Relaxed surfaces of BaZnIn6 (P4/mmm)

Miller indices refer to the conventional cell with roughly a = 5.1 Å, c = 8.9 Å. A slab's termination, or an adsorbate's site, needn't be the most stable one. Unless it was free, the lattice is the bulk crystal's, which may come from another functional.

A (111) slab (8 Ba, 48 In and 8 Zn atoms), relaxed in r2SCAN:
64
Lattice="10.0988 0 0 -5.0038 13.3076 0 0 0 28.9739" pbc="T T F"
In 4.818 5.67 8.592
In 2.472 12.264 8.642
In 0.773 2.792 9.133
In -2.537 11.731 9.087
In -0.122 5.58 9.209
In -1.373 9.031 9.203
Zn 2.809 1.063 9.258
Ba 7.35 2.814 9.531
Ba 4.961 9.417 9.561
In 5.018 13.266 9.675
In 7.291 6.551 9.786
In 1.273 9.922 9.949
In 2.434 6.689 9.954
In 3.647 3.514 10.139
In 0.092 13.104 10.09
Zn -1.186 10.889 11.425
Zn 1.231 4.34 11.453
In 0.008 1.77 12.19
In -1.34 5.359 12.249
In -3.807 11.995 12.167
In 5.01 1.879 12.255
In -2.46 8.401 12.253
In 2.553 8.553 12.285
Ba 5.039 5.7 12.872
Ba 2.55 12.345 12.856
In 7.524 2.835 13.198
In 5.06 9.505 13.207
In 2.518 2.924 13.453
In 1.331 6.167 13.49
In 0.064 9.554 13.47
In -1.186 12.775 13.457
Zn 1.279 0.478 14.443
Zn -1.188 7.151 14.531
In 8.859 1.462 15.484
In 7.672 4.705 15.521
In 6.373 8.161 15.517
In 5.122 11.382 15.504
In 2.666 4.794 15.776
In 0.127 11.432 15.766
Ba 5.152 1.929 16.102
Ba 2.636 8.591 16.117
In 1.432 2.27 16.725
In 5.18 5.75 16.719
In 2.633 12.383 16.689
In -2.453 12.536 16.721
In 0.084 5.859 16.784
In -1.105 8.941 16.807
Zn -1.14 3.289 17.521
Zn -3.727 10.047 17.549
In 6.543 4.115 18.835
In 5.094 7.832 18.884
In 7.756 0.94 19.02
In 3.913 11.015 19.025
In 2.899 1.078 19.188
In 0.168 7.671 19.299
Ba 2.84 4.815 19.443
Ba 0.225 11.519 19.413
Zn 7.382 6.566 19.716
In 0.213 2.049 19.765
In -0.681 4.837 19.841
In -3.539 11.905 19.771
In -2.376 9.206 19.887
In 2.714 8.672 20.332
In 5.372 1.959 20.382

A (111) slab (4 Ba, 24 In and 4 Zn atoms), relaxed in r2SCAN with the first 12 atoms held:
32
Lattice="7.1086 0 0 3.5543 9.4527 0 0 0 27.8781" pbc="T T F"
In 1.777 0.696 12.289
In 5.331 0.696 12.289
In 7.109 5.483 12.314
Ba 3.554 6.78 12.84
In 1.777 3.411 13.391
In 5.331 3.411 13.391
In 7.109 8.077 13.367
Zn 7.109 1.385 14.487
In 3.554 4.146 15.607
In 5.331 8.812 15.583
In 8.886 8.812 15.583
Ba 7.109 5.443 16.134
In 3.554 6.687 8.468
Zn 7.109 3.326 8.957
In 2.116 1.742 9.139
In 4.992 1.742 9.139
Ba 7.109 7.908 9.559
In 3.554 9.232 9.948
In 1.949 4.809 10.099
In 5.159 4.809 10.099
Zn 3.554 2.797 11.372
In 3.554 6.764 16.689
In 1.655 2.14 16.75
In 5.453 2.14 16.75
Zn 3.554 0.013 17.583
In 5.189 7.639 19.048
In 9.028 7.639 19.048
In 7.109 2.873 19.312
Ba 3.554 4.211 19.344
In 2.083 0.924 19.843
In 5.025 0.924 19.843
In 7.109 5.664 19.87

A (102) slab (4 Ba, 24 In and 4 Zn atoms), relaxed in r2SCAN:
32
Lattice="5.0266 0 0 0 13.3336 0 0 0 27.9152" pbc="T T F"
In 2.513 11.916 7.99
In 0 5.382 8.395
In 2.513 1.486 8.52
Zn 0 2.772 9.089
Ba 0 9.438 9.08
In 2.513 6.719 9.252
In 0 13.113 9.452
In 2.513 3.929 10.174
In 2.513 11.474 11.066
In 2.513 8.477 11.582
In 0 1.839 11.757
Zn 0 12.354 12.336
Ba 0 5.756 12.383
In 0 9.539 12.818
In 2.513 2.888 12.928
In 2.513 13.297 13.425
In 2.513 7.755 14.49
In 2.513 4.83 14.988
In 0 11.513 15.098
Ba 0 1.962 15.532
Zn 0 8.698 15.579
In 0 5.879 16.158
In 2.513 12.575 16.333
In 2.513 9.577 16.849
In 2.513 3.789 17.742
In 0 7.938 18.463
In 2.513 0.999 18.663
Zn 0 4.946 18.826
Ba 0 11.614 18.835
In 2.513 6.232 19.396
In 0 2.336 19.52
In 2.513 9.135 19.925

A (100) slab (3 Ba, 18 In and 3 Zn atoms), relaxed in r2SCAN with the first 8 atoms held:
24
Lattice="5.0266 0 0 0 8.759 0 0 0 28.3664" pbc="T T F"
Ba 0 0 12.927
In 2.513 2.914 12.927
Zn 0 4.379 12.927
In 2.513 5.845 12.927
In 2.513 1.4 15.44
In 0 2.914 15.44
In 0 5.845 15.44
In 2.513 7.359 15.44
In 2.513 2.85 7.671
In 2.513 5.909 7.671
Zn 0 4.379 7.936
Ba 0 0 7.966
In 2.513 1.41 10.388
In 0 2.918 10.396
In 0 5.841 10.396
In 2.513 7.349 10.388
Ba 0 0 17.979
In 2.513 2.896 17.997
Zn 0 4.379 17.975
In 2.513 5.863 17.997
In 0 2.927 20.535
In 0 5.832 20.535
In 2.513 1.428 20.566
In 2.513 7.331 20.566

A (112) slab (8 Ba, 48 In and 8 Zn atoms), relaxed in r2SCAN:
64
Lattice="11.2806 0 0 0 14.2172 0 0 0 26.8392" pbc="T T F"
Ba 11.138 0.081 8.049
In 0.625 3.577 8.442
In 0.875 10.731 8.404
In 2.597 8.233 8.466
In 2.98 13.002 8.619
In 3.053 1.799 8.737
In 2.986 5.307 8.671
Zn 3.891 10.555 9.099
In 7.807 0.033 9.424
In 7.767 7.057 9.566
In 5.607 1.842 10.115
In 5.531 5.254 10.108
In 5.489 8.712 10.206
In 5.565 12.566 10.199
Ba 8.95 10.646 10.513
Ba 8.926 3.577 10.632
Zn 3.306 7.039 10.991
Zn 3.423 0.101 11.078
In 1.042 1.876 11.148
In 1.027 5.218 11.085
In 1.066 9.002 11.06
In 1.081 12.4 11.1
In 10.022 7.106 11.325
In 9.939 0.013 11.443
In 5.712 3.552 12.55
In 5.73 10.665 12.469
In 3.404 8.93 13.021
In 3.385 1.855 13.149
In 3.373 5.255 13.08
In 3.429 12.426 13.071
Ba 6.816 0.007 13.397
Ba 6.786 7.116 13.442
Zn 1.205 10.678 13.38
Zn 1.116 3.57 13.459
In 10.217 8.963 13.691
In 10.198 1.822 13.818
In 10.173 5.318 13.768
In 10.229 12.364 13.76
In 7.89 10.661 14.289
In 7.872 3.556 14.37
In 3.664 7.122 15.396
In 3.58 14.215 15.514
In 1.24 5.291 15.739
In 1.28 8.985 15.691
In 1.256 1.894 15.779
Zn 10.179 7.21 15.761
In 1.295 12.327 15.754
Zn 10.296 14.148 15.848
Ba 4.677 10.686 16.207
Ba 4.652 3.538 16.326
In 8.113 1.604 16.633
In 8.038 5.458 16.64
In 7.996 8.951 16.725
In 8.071 12.363 16.731
In 5.835 14.166 17.273
In 5.795 7.141 17.415
Zn 9.711 3.446 17.74
In 10.549 8.908 18.102
In 10.622 5.893 18.22
In 10.616 12.416 18.168
In 11.005 1.124 18.373
In 1.446 3.622 18.435
In 1.697 10.685 18.398
Ba 2.464 7.189 18.79
